Relaxed structures from a DFT study of the aqueous cleavage of the Si-Ge bond of SiH2(OH)-GeH3 (a cluster model of SiGe) by HF; 3 further explicit waters

They can include metastable forms and fragments. Learned potentials proposed many of the starting structures.

The reactants' complex (1 F, 1 Ge, 13 H, 4 O and 1 Si atoms, singlet), relaxed in B3LYP-D4 in a continuum of water:
20
pbc="F F F"
O 0.982 -0.178 -1.489
Si -0.534 0.008 -2.149
Ge -2.243 -0.006 -0.473
F 0.568 -1.205 2.55
O 1.312 -2.251 0.144
O 1.907 1.773 0.21
O 0.302 1.16 2.238
H 1.616 1.126 -0.478
H -0.804 -1.07 -3.138
H -0.508 1.309 -2.861
H -3.643 -0.026 -1.124
H -2.164 1.247 0.427
H -2.12 -1.248 0.434
H 1.02 -1.938 1.028
H 0.71 -2.978 -0.079
H -0.606 1.348 1.946
H 1.754 2.647 -0.18
H 1.121 -0.975 -0.898
H 0.441 -0.187 2.415
H 0.89 1.445 1.477

The products' complex (1 F, 1 Ge, 13 H, 4 O and 1 Si atoms, singlet), relaxed in B3LYP-D4 in a continuum of water:
20
pbc="F F F"
O 1.079 -0.216 1.253
Si 1.476 1.25 1.835
Ge -0.946 1.713 -1.47
F 2.058 1.088 3.348
O 1.371 -1.268 -1.312
O -1.148 -2.349 -1.035
O -1.277 -1.323 1.484
H 0.16 -0.612 1.405
H 2.583 1.794 1.032
H 0.309 2.143 1.959
H -1.66 3.006 -1.904
H -0.893 0.732 -2.653
H 0.489 2.054 -1.028
H -1.965 -0.64 1.483
H 1.373 -0.829 -0.433
H 1.344 -0.54 -1.952
H -1.087 -3.315 -1.074
H -0.234 -2.022 -1.227
H -1.326 -1.738 0.583
H -1.705 1.074 -0.296

An intermediate (1 F, 1 Ge, 13 H, 4 O and 1 Si atoms, singlet), relaxed in B3LYP-D4 in a continuum of water:
20
pbc="F F F"
O -0.077 0.653 -2.304
Si -0.867 1.24 -0.789
Ge 1.208 1.589 0.385
F -1.715 1.613 0.832
O -1.316 -0.652 2.16
O 0.933 -1.633 -1.433
O -0.07 -2.338 0.739
H 0.595 -0.769 -1.831
H -1.507 2.445 -1.381
H -1.628 -0.035 -0.756
H 1.583 0.402 1.309
H 2.424 1.772 -0.564
H 1.189 2.837 1.308
H -0.793 -0.449 2.951
H -0.571 -1.602 1.288
H -0.709 -3.044 0.536
H -1.499 0.224 1.73
H 0.593 1.245 -2.678
H 1.889 -1.514 -1.318
H 0.339 -1.986 -0.183

An intermediate (1 F, 1 Ge, 13 H, 4 O and 1 Si atoms, singlet), relaxed in B3LYP-D4 in a continuum of water:
20
pbc="F F F"
O -0.118 1.809 0.003
Si 0.798 2.844 0.882
Ge -1.576 -0.728 1.354
F 2.174 2.094 1.32
O 0.769 -0.033 -1.667
O 1.802 -1.578 0.091
O -1.394 -1.252 -2.284
H -0.677 1.111 0.512
H 1.195 3.968 0.019
H 0.126 3.232 2.135
H -2.312 -1.653 0.266
H -0.438 -1.817 1.674
H -2.521 -1.158 2.561
H -1.247 -2.114 -2.706
H 1.237 -0.648 -0.984
H 0.457 0.758 -1.131
H 2.526 -1.159 0.584
H 1.078 -1.684 0.743
H -0.085 -0.533 -1.962
H -1.795 -1.456 -1.413

An intermediate (1 F, 1 Ge, 13 H, 4 O and 1 Si atoms, singlet), relaxed in B3LYP-D4 in a continuum of water:
20
pbc="F F F"
O 0.804 0.879 0.857
Si 0.273 -0.61 2.41
Ge -1.122 -1.62 0.75
F -0.038 -1.677 3.695
O -1.27 2.154 -0.367
O 1.808 -0.254 -1.455
O -0.438 0.901 -2.66
H 1.242 0.483 0.067
H -0.205 0.624 3.068
H 1.732 -0.833 2.329
H -2.237 -0.656 0.288
H -1.809 -2.901 1.278
H -0.315 -2.014 -0.506
H -0.17 1.481 -3.389
H -2.08 1.701 -0.084
H -1.052 1.75 -1.244
H 1.743 -1.222 -1.416
H 2.705 -0.067 -1.772
H 0.033 1.385 0.487
H 0.396 0.496 -2.332
